Relaxed structures: R-3c NaNO3(10-11) on Pmc21 AlGaN2(100) [wurtzite (11-20)]

2 cells of NaNO3(10-11) on 2 of AlGaN2(100), with [1-210] along [001]; the film is strained by +1.1% and −1.4% in the plane and +0.8% along its normal. The learned potential PET-MAD placed the film on the substrate, for up to three pairs of terminations. DFT then relaxed up to 6 Å on each side of the interface, with the rest of the substrate held and the rest of the film rigid, and the same atoms of each slab alone.

The interface (24 Al, 24 Ga, 66 N, 18 Na and 54 O atoms), relaxed in r2SCAN+rVV10:
186
Lattice="5.0877 0 0 0 10.8702 0 0 0 51.2" pbc="T T F"
N 0.616 0.947 6.859
N 3.158 4.485 6.859
N 0.616 6.382 6.859
N 3.158 9.92 6.859
Ga 2.424 0.736 7.038
Ga 4.968 4.695 7.038
Ga 2.424 6.171 7.038
Ga 4.968 10.13 7.038
Al 0.004 1.836 8.366
N 3.204 1.845 8.391
N 0.656 3.588 8.392
Al 2.545 3.597 8.365
Al 0.004 7.271 8.366
N 3.204 7.28 8.391
N 0.656 9.024 8.392
Al 2.545 9.032 8.365
Ga 2.541 0.906 9.992
N 0.579 0.953 9.968
N 3.122 4.481 9.968
Ga 5.083 4.528 9.992
Ga 2.541 6.341 9.992
N 0.579 6.388 9.968
N 3.122 9.916 9.968
Ga 5.083 9.963 9.992
Al 5.086 1.818 11.543
N 3.194 1.85 11.541
N 0.649 3.585 11.542
Al 2.541 3.617 11.543
N 3.194 7.285 11.541
Al 5.086 7.253 11.543
N 0.649 9.02 11.542
Al 2.541 9.052 11.543
N 0.58 0.944 13.111
Ga 2.542 0.915 13.111
N 3.124 4.491 13.111
Ga 5.086 4.52 13.111
N 0.58 6.379 13.111
Ga 2.542 6.35 13.111
N 3.124 9.926 13.111
Ga 5.086 9.955 13.111
Al 0 1.816 14.681
N 3.199 1.854 14.681
N 0.655 3.581 14.681
Al 2.544 3.619 14.681
Al 0 7.251 14.681
N 3.199 7.289 14.681
N 0.655 9.017 14.681
Al 2.544 9.054 14.681
N 0.58 0.944 16.252
Ga 2.542 0.915 16.252
N 3.124 4.491 16.252
Ga 5.086 4.52 16.252
N 0.58 6.379 16.252
Ga 2.542 6.35 16.252
N 3.124 9.926 16.252
Ga 5.086 9.955 16.252
Al 0 1.816 17.823
N 3.199 1.854 17.823
N 0.655 3.581 17.823
Al 2.544 3.619 17.823
Al 0 7.251 17.823
N 3.199 7.289 17.823
N 0.655 9.017 17.823
Al 2.544 9.054 17.823
N 0.586 0.936 19.378
Ga 2.543 0.915 19.391
N 3.123 4.5 19.396
Ga 5.085 4.525 19.4
N 0.577 6.375 19.395
Ga 2.537 6.359 19.407
N 3.124 9.931 19.388
Ga 5.081 9.948 19.39
Al 0.001 1.826 20.914
Al 2.525 9.047 20.946
N 3.197 1.863 20.959
N 0.646 3.599 20.992
Al 2.543 3.636 20.962
Al 5.069 7.242 20.965
N 3.174 7.275 20.99
N 0.634 9.012 20.951
N 0.603 0.92 22.475
N 0.557 6.369 22.549
N 3.105 9.947 22.505
Ga 5.057 9.938 22.546
Ga 2.556 0.905 22.551
Ga 0.002 4.541 22.615
N 3.124 4.513 22.57
Ga 2.518 6.384 22.642
Al 5.014 1.974 23.796
Al 2.467 3.443 23.927
Al 4.96 7.353 23.996
Al 2.414 9.001 23.967
N 3.267 1.84 24.1
N 0.614 9.011 24.055
N 0.694 3.555 24.179
N 3.157 7.353 24.158
O 0.598 6.521 25.551
O 2.927 9.989 25.558
O 1.446 0.627 26.138
Na 0.017 9.774 26.098
O 4.076 5.19 26.231
N 2.554 0.109 26.297
N 0.073 5.738 26.42
Na 2.552 7.016 26.717
Na 0.017 2.812 26.774
O 3.35 0.463 27.173
O 2.244 3.155 27.321
O 0.746 5.563 27.444
O 4.267 8.25 27.571
O 1.185 8.826 28.144
N 2.691 3.289 28.475
N 5.059 8.663 28.452
O 3.928 3.234 28.671
O 1.922 3.47 29.449
O 0.664 0.743 29.494
O 3.28 6.235 29.484
Na 2.598 10.312 29.497
Na 0.115 4.896 29.594
O 4.638 8.952 29.579
N 2.649 6.488 30.527
O 1.398 6.579 30.494
N 0.068 0.985 30.559
O 3.902 0.985 30.592
O 0.71 1.219 31.615
Na 2.616 2.654 31.607
O 4.519 4.084 31.599
O 3.254 6.654 31.615
Na 0.072 8.089 31.607
O 1.976 9.519 31.599
N 0.063 4.298 32.665
O 1.323 4.298 32.664
N 2.607 9.733 32.665
O 3.866 9.733 32.664
Na 0.071 0.502 33.727
O 3.256 1.937 33.718
O 4.52 4.504 33.733
Na 2.615 5.937 33.727
O 0.713 7.372 33.718
O 1.976 9.939 33.733
O 1.365 2.146 34.784
N 2.623 2.138 34.786
N 0.08 7.574 34.786
O 3.908 7.581 34.784
Na 0.072 3.787 35.845
O 1.976 5.217 35.837
Na 2.616 9.222 35.845
O 4.519 10.652 35.837
O 3.254 2.352 35.853
O 0.71 7.787 35.853
N 2.607 5.43 36.903
O 3.866 5.43 36.903
N 0.063 10.865 36.903
O 1.323 10.865 36.903
O 4.52 0.202 37.971
Na 2.615 1.634 37.965
O 0.713 3.069 37.956
O 1.976 5.637 37.971
Na 0.071 7.069 37.965
O 3.256 8.504 37.956
N 0.102 3.276 39.025
O 1.391 8.693 39.035
N 2.64 8.713 39.022
O 3.942 3.253 39.058
O 2.067 0.717 39.984
O 0.749 3.495 40.071
O 4.532 6.21 40.086
O 3.276 8.941 40.075
Na 0.084 10.319 40.116
Na 2.611 4.912 40.157
N 2.578 1.016 41.08
O 3.82 1.052 41.216
N 0.026 6.529 41.155
O 1.281 6.528 41.183
O 1.837 1.277 42.053
Na 0.062 2.846 42.177
O 4.465 6.829 42.163
Na 2.561 8.148 42.172
O 3.123 4.012 42.272
O 0.612 9.532 42.406
N 2.767 3.469 43.347
O 3.755 9.794 43.335
N 5.005 9.981 43.34
O 1.606 3.563 43.759
O 3.613 2.783 43.989
Na 2.554 0.732 44.194
O 0.427 10.624 44.275

The strained slab of R-3c NaNO3(10-11) alone (18 N, 18 Na and 54 O atoms), relaxed in r2SCAN+rVV10:
90
Lattice="5.0877 0 0 0 10.8702 0 0 0 32" pbc="T T F"
O 2.671 9.868 6.545
Na 4.812 8.922 6.561
O 0.849 6.907 6.807
O 3.9 6.186 6.985
N 5.063 6.229 7.417
N 2.164 10.526 7.476
O 0.918 10.709 7.487
O 2.869 0.123 8.398
O 0.301 5.641 8.477
Na 4.812 1.495 8.619
O 1.629 2.819 8.636
Na 2.355 6.818 8.605
O 4.132 8.39 8.737
N 2.288 3.124 9.637
O 3.545 3.131 9.593
O 1.024 8.591 9.597
N 4.868 8.639 9.716
Na 4.888 4.74 10.623
O 0.461 0.716 10.708
O 1.715 3.442 10.714
O 3.035 6.167 10.71
Na 2.36 10.209 10.678
O 4.348 8.949 10.809
O 3.663 0.967 11.743
O 1.131 6.395 11.722
N 4.913 0.943 11.764
N 2.38 6.381 11.757
O 0.442 1.148 12.832
Na 2.348 2.583 12.824
O 4.252 4.013 12.816
O 2.986 6.583 12.832
Na 4.892 8.018 12.824
O 1.708 9.448 12.816
O 1.055 4.226 13.881
N 4.883 4.226 13.882
N 2.339 9.662 13.882
O 3.599 9.661 13.881
Na 4.891 0.43 14.944
O 2.989 1.865 14.935
Na 2.348 5.865 14.944
O 0.445 7.3 14.935
O 4.252 4.433 14.95
O 1.708 9.868 14.95
O 1.097 2.074 16.001
N 2.356 2.067 16.003
O 3.641 7.509 16.001
N 4.9 7.502 16.003
O 2.986 2.28 17.07
Na 4.892 3.715 17.062
O 1.708 5.145 17.053
O 0.442 7.715 17.07
Na 2.348 9.15 17.062
O 4.252 10.58 17.053
N 2.339 5.359 18.12
O 3.599 5.359 18.119
O 1.055 10.794 18.119
N 4.883 10.794 18.12
O 4.252 0.13 19.188
Na 2.348 1.563 19.182
O 0.445 2.998 19.172
O 1.708 5.565 19.188
Na 4.891 6.998 19.182
O 2.989 8.433 19.172
N 4.922 3.204 20.241
N 2.373 8.641 20.238
O 3.674 3.182 20.275
O 1.123 8.622 20.252
O 1.799 0.646 21.201
O 0.481 3.423 21.288
O 4.264 6.139 21.302
O 3.008 8.869 21.292
Na 4.904 10.248 21.333
Na 2.343 4.84 21.373
N 2.31 0.945 22.297
O 3.552 0.981 22.433
O 1.013 6.456 22.399
N 4.846 6.458 22.372
O 1.569 1.206 23.27
Na 4.882 2.774 23.394
O 4.198 6.758 23.379
Na 2.293 8.077 23.389
O 2.855 3.941 23.489
O 0.344 9.46 23.623
N 2.499 3.397 24.564
O 3.487 9.723 24.552
N 4.737 9.909 24.556
O 1.338 3.492 24.976
O 3.345 2.712 25.206
Na 2.286 0.661 25.41
O 0.159 10.553 25.491

The interface (24 Al, 24 Ga, 66 N, 18 Na and 54 O atoms), relaxed in r2SCAN+rVV10:
186
Lattice="5.0877 0 0 0 10.8702 0 0 0 51.2" pbc="T T F"
N 3.234 1.844 6.755
N 0.689 3.591 6.755
N 3.234 7.279 6.755
N 0.689 9.027 6.755
Al 4.994 1.993 6.967
Al 2.449 3.441 6.97
Al 4.994 7.428 6.967
Al 2.449 8.876 6.97
N 0.597 0.937 8.323
Ga 2.554 0.9 8.271
Ga 0.01 4.534 8.273
N 3.14 4.497 8.325
Ga 2.554 6.335 8.271
N 0.597 6.372 8.323
N 3.14 9.932 8.325
Ga 0.01 9.969 8.273
Al 0.003 1.819 9.914
N 3.195 1.842 9.889
N 0.65 3.593 9.889
Al 2.546 3.615 9.915
Al 0.003 7.254 9.914
N 3.195 7.277 9.889
N 0.65 9.028 9.889
Al 2.546 9.05 9.915
N 0.588 0.94 11.467
Ga 2.547 0.913 11.463
Ga 0.003 4.521 11.463
N 3.132 4.494 11.467
Ga 2.547 6.348 11.463
N 0.588 6.375 11.467
N 3.132 9.929 11.467
Ga 0.003 9.956 11.463
Al 0 1.816 13.032
N 3.199 1.854 13.032
N 0.655 3.581 13.032
Al 2.544 3.619 13.032
Al 0 7.251 13.032
N 3.199 7.289 13.032
N 0.655 9.017 13.032
Al 2.544 9.054 13.032
N 0.58 0.944 14.603
Ga 2.542 0.915 14.603
N 3.124 4.491 14.603
Ga 5.086 4.52 14.603
N 0.58 6.379 14.603
Ga 2.542 6.35 14.603
N 3.124 9.926 14.603
Ga 5.086 9.955 14.603
Al 0 1.816 16.173
N 3.199 1.854 16.173
N 0.655 3.581 16.173
Al 2.544 3.619 16.173
Al 0 7.251 16.173
N 3.199 7.289 16.173
N 0.655 9.017 16.173
Al 2.544 9.054 16.173
N 0.58 0.944 17.744
Ga 2.542 0.915 17.744
N 3.124 4.491 17.744
Ga 5.086 4.52 17.744
N 0.58 6.379 17.744
Ga 2.542 6.35 17.744
N 3.124 9.926 17.744
Ga 5.086 9.955 17.744
Al 5.084 1.812 19.31
N 3.194 1.852 19.312
N 0.651 3.583 19.312
Al 2.543 3.619 19.316
Al 0.001 7.253 19.32
N 3.196 7.285 19.32
N 0.65 9.018 19.315
Al 2.541 9.055 19.323
N 0.574 0.938 20.865
Ga 2.531 0.904 20.866
N 3.122 4.496 20.885
Ga 5.082 4.526 20.86
N 0.579 6.381 20.896
Ga 2.54 6.357 20.885
N 3.117 9.916 20.898
Ga 5.079 9.949 20.887
N 3.195 1.862 22.441
N 0.666 3.566 22.449
Al 5.075 1.804 22.458
Al 2.552 3.606 22.481
Al 0.012 7.264 22.505
N 3.21 7.292 22.494
N 0.655 9.008 22.466
Al 2.54 9.059 22.527
Ga 2.421 0.798 23.834
Ga 4.991 4.674 23.787
N 0.577 0.904 23.939
Ga 2.455 6.193 23.863
Ga 4.974 10.026 23.91
N 3.178 4.487 24.011
N 0.632 6.356 24.026
N 3.124 9.967 24.032
O 0.68 9.268 25.635
O 2.97 1.796 25.723
Na 0.121 1.483 26.052
O 4.077 8.03 26.306
O 1.502 3.238 26.429
N 2.638 2.753 26.485
N 0.086 8.535 26.514
Na 2.551 9.726 26.987
O 3.481 3.14 27.323
Na 0.096 4.878 27.453
O 2.174 5.86 27.517
O 0.711 8.383 27.581
O 4.295 0.171 27.694
O 1.215 0.741 28.268
N 5.081 0.612 28.563
N 2.641 6.104 28.64
O 3.88 6.095 28.821
Na 2.595 2.249 29.587
O 0.683 3.659 29.58
O 1.888 6.349 29.614
O 3.242 9.114 29.583
O 4.657 0.959 29.675
Na 0.071 7.76 29.683
N 2.618 9.342 30.638
O 1.367 9.417 30.619
N 0.067 3.849 30.656
O 3.905 3.829 30.668
Na 0.052 0.061 31.714
O 1.956 1.491 31.706
O 0.69 4.061 31.721
Na 2.596 5.497 31.714
O 4.5 6.927 31.706
O 3.234 9.496 31.721
N 2.587 1.705 32.772
O 3.847 1.705 32.771
N 0.043 7.14 32.772
O 1.303 7.14 32.771
O 1.956 1.912 33.84
Na 0.052 3.344 33.834
O 3.237 4.779 33.825
O 4.5 7.347 33.84
Na 2.596 8.779 33.834
O 0.693 10.214 33.825
O 1.345 4.988 34.891
N 2.604 4.981 34.893
N 0.06 10.416 34.893
O 3.889 10.423 34.891
O 4.5 2.624 35.944
O 1.956 8.059 35.944
Na 2.596 1.194 35.952
O 3.234 5.194 35.959
Na 0.052 6.629 35.952
O 0.69 10.629 35.959
N 0.043 2.838 37.01
O 1.303 2.838 37.009
N 2.587 8.273 37.01
O 3.847 8.273 37.009
O 3.237 0.477 38.062
O 4.5 3.044 38.078
Na 2.596 4.476 38.072
O 0.693 5.912 38.062
O 1.956 8.479 38.078
Na 0.052 9.912 38.072
O 1.371 0.666 39.141
N 2.621 0.685 39.128
N 0.083 6.118 39.131
O 3.922 6.096 39.165
O 2.047 3.56 40.09
O 3.256 0.913 40.181
Na 0.064 2.292 40.223
O 0.729 6.337 40.178
O 4.512 9.052 40.192
Na 2.591 7.754 40.263
N 2.558 3.859 41.187
O 3.801 3.895 41.323
N 0.007 9.372 41.262
O 1.261 9.37 41.289
O 1.817 4.119 42.16
Na 2.541 0.12 42.278
Na 0.042 5.688 42.284
O 4.446 9.671 42.269
O 3.103 6.855 42.379
O 0.592 1.504 42.513
O 3.736 1.766 43.441
N 4.985 1.953 43.446
N 2.747 6.311 43.454
O 1.586 6.406 43.865
O 3.593 5.626 44.096
Na 2.534 3.575 44.3
O 0.407 2.596 44.381
